Relaxed crystal structures

CeIr3As (P4mm), relaxed in PBE:
{"group": "P4mm", "cell": {"a": 4.082, "c": 5.493}, "sites": [["Ce", "1b", 0.5, 0.5, 0], ["Ir", "2c", 0.5, 0, 0.4451], ["Ir", "1a", 0, 0, 0.1231], ["As", "1a", 0, 0, 0.6986]]}
